Relaxed structures from a DFT study of the aqueous equilibrium [Ga(HO2)(H2O)5]²⁺ + HO2⁻ ⇌ [Ga(HO2)2(H2O)4]⁺ + H2O; ligand, in any protonation state: peroxide

They can include metastable forms and fragments. Learned potentials proposed many of the starting structures.

A dissolved species (1 Ga, 10 H and 8 O atoms, charge +1, singlet), relaxed in B3LYP-D4 in a continuum of water:
19
pbc="F F F"
Ga 0 -0.001 0.001
O 2.643 -0.869 0.273
O 1.349 -0.997 0.923
O -2.643 0.867 -0.271
O -1.35 0.995 -0.922
O 1.245 0.368 -1.586
O 0.746 1.756 0.85
O -1.245 -0.368 1.588
O -0.744 -1.759 -0.848
H -0.991 0.079 2.413
H -0.118 -2.503 -0.84
H 1.037 1.676 1.775
H 0.993 -0.073 -2.415
H 3.109 -0.23 0.842
H -3.109 0.227 -0.84
H -2.087 0.048 1.285
H 0.13 2.507 0.821
H -1.054 -1.672 -1.766
H 2.087 -0.048 -1.283

A dissolved species (1 Ga, 8 H and 7 O atoms, charge +1, singlet), relaxed in B3LYP-D4 in a continuum of water:
16
pbc="F F F"
Ga 0.022 0.006 -0.259
O -1.327 2.112 -1.485
O 0.012 1.638 -1.187
O 0.195 -1.758 -0.875
O 1.559 -2.249 -0.804
O -0.164 0.223 1.702
O 2.034 0.225 -0.088
O -1.988 -0.195 -0.465
H -1.417 2.875 -0.886
H 1.51 -2.892 -0.074
H -0.989 -0.083 2.12
H 0.574 -0.087 2.259
H 2.394 0.58 0.743
H 2.384 -0.688 -0.207
H -2.272 0.683 -0.816
H -2.526 -0.389 0.322

A dissolved species (1 Ga, 10 H and 8 O atoms, charge +1, singlet), relaxed in B3LYP-D4 in a continuum of water:
19
pbc="F F F"
Ga 0.123 -0.097 -0.272
O 1.382 -0.995 2.068
O 1.641 -0.815 0.65
O -1.862 1.795 -0.875
O -1.324 0.535 -1.355
O 1.475 0.42 -1.754
O 0.346 1.786 0.544
O -1.104 -0.681 1.284
O -0.201 -1.902 -1.244
H -0.451 -0.858 2.002
H -1.126 -2.201 -1.269
H 0.384 1.81 1.515
H 1.14 0.302 -2.66
H 1.788 -0.204 2.467
H -2.668 1.521 -0.4
H -1.703 0.012 1.611
H -0.496 2.227 0.28
H 0.312 -2.636 -0.865
H 2.344 -0.018 -1.727

A dissolved species (1 Ga, 10 H and 8 O atoms, charge +1, singlet), relaxed in B3LYP-D4 in a continuum of water:
19
pbc="F F F"
Ga 0.123 0.262 -0.005
O 1.667 -1.915 0.884
O 1.533 -0.48 1.061
O -2.528 0.923 -0.631
O -1.172 1.162 -1.093
O 1.374 0.488 -1.644
O 0.845 2.077 0.69
O -1.248 0.188 1.538
O -0.421 -1.611 -0.672
H -1.325 -0.675 1.979
H -1.319 -1.89 -0.425
H 1.143 2.091 1.616
H 1.08 0.045 -2.458
H 2.48 -1.99 0.353
H -2.824 0.185 -1.194
H -2.1 0.35 1.069
H 0.202 2.801 0.601
H 0.209 -2.195 -0.187
H 2.283 0.181 -1.482

A dissolved species (1 Ga, 10 H and 8 O atoms, charge +1, singlet), relaxed in B3LYP-D4 in a continuum of water:
19
pbc="F F F"
Ga -0.117 0.03 -0.066
O -2.651 -0.249 -1.214
O -2.042 0.069 0.069
O 0.224 -1.862 -0.246
O 0.397 -2.49 1.058
O -0.198 0.115 -2.101
O -0.138 2.099 0.05
O 1.922 0.394 -0.251
O 0.002 -0.061 1.966
H -2.856 -1.197 -1.13
H 1.331 -2.763 1.038
H 0.08 0.961 -2.492
H -1.167 0.024 -2.269
H 0.51 2.531 0.634
H -1.011 2.431 0.32
H 2.43 -0.436 -0.273
H 2.342 0.95 0.427
H 0.707 0.467 2.379
H 0.236 -1.013 2.1

A dissolved species with 12 outer waters (1 Ga, 34 H and 20 O atoms, charge +1, singlet), relaxed in B3LYP-D4 in a continuum of water:
55
pbc="F F F"
Ga -0.217 0.414 -0.234
O 0.837 -0.222 2.355
O 1.204 -0.155 0.958
O -2.441 2.042 -0.92
O -1.594 1 -1.457
O 1.22 0.487 -1.647
O 0.132 2.395 0.236
O -1.536 0.373 1.333
O -0.628 -1.488 -0.808
H -1.175 -0.177 2.051
H -1.565 -1.819 -0.798
H 0.52 2.497 1.156
H 0.908 0.515 -2.598
H 1.025 0.71 2.654
H -3.151 1.514 -0.49
H -2.475 0.117 1.116
H -0.725 2.857 0.221
H -0.017 -2.197 -0.471
H 1.868 -0.277 -1.596
O 3.831 -0.092 0.87
H 2.83 -0.118 0.938
H 4.147 -0.723 1.535
O 2.95 -1.532 -1.426
H 3.477 -1.133 -0.702
H 2.404 -2.216 -0.975
O -2.221 0.337 -3.901
H -2.715 1.059 -4.319
H -2.053 0.629 -2.953
O -3.203 -2.234 -0.981
H -3.483 -3.105 -0.661
H -3.389 -2.222 -1.962
O 3.982 2.436 1.97
H 4.203 3.067 1.269
H 4.021 1.547 1.538
O 1.33 2.395 2.601
H 1.091 2.984 3.356
H 2.299 2.51 2.426
O -3.941 0.009 0.325
H -4.768 -0.058 0.825
H -3.828 -0.848 -0.161
O 0.65 4.039 4.696
H -0.167 4.536 4.53
H 0.472 3.547 5.514
O -3.618 -1.985 -3.621
H -3.115 -1.148 -3.794
H -3.17 -2.664 -4.148
O 1.238 -3.236 -0.006
H 1.148 -4.188 -0.164
H 1.482 -3.133 0.952
O 0.496 0.541 -4.215
H -0.485 0.428 -4.242
H 0.857 -0.238 -4.667
O 1.953 -2.717 2.568
H 1.58 -1.811 2.671
H 1.523 -3.25 3.253
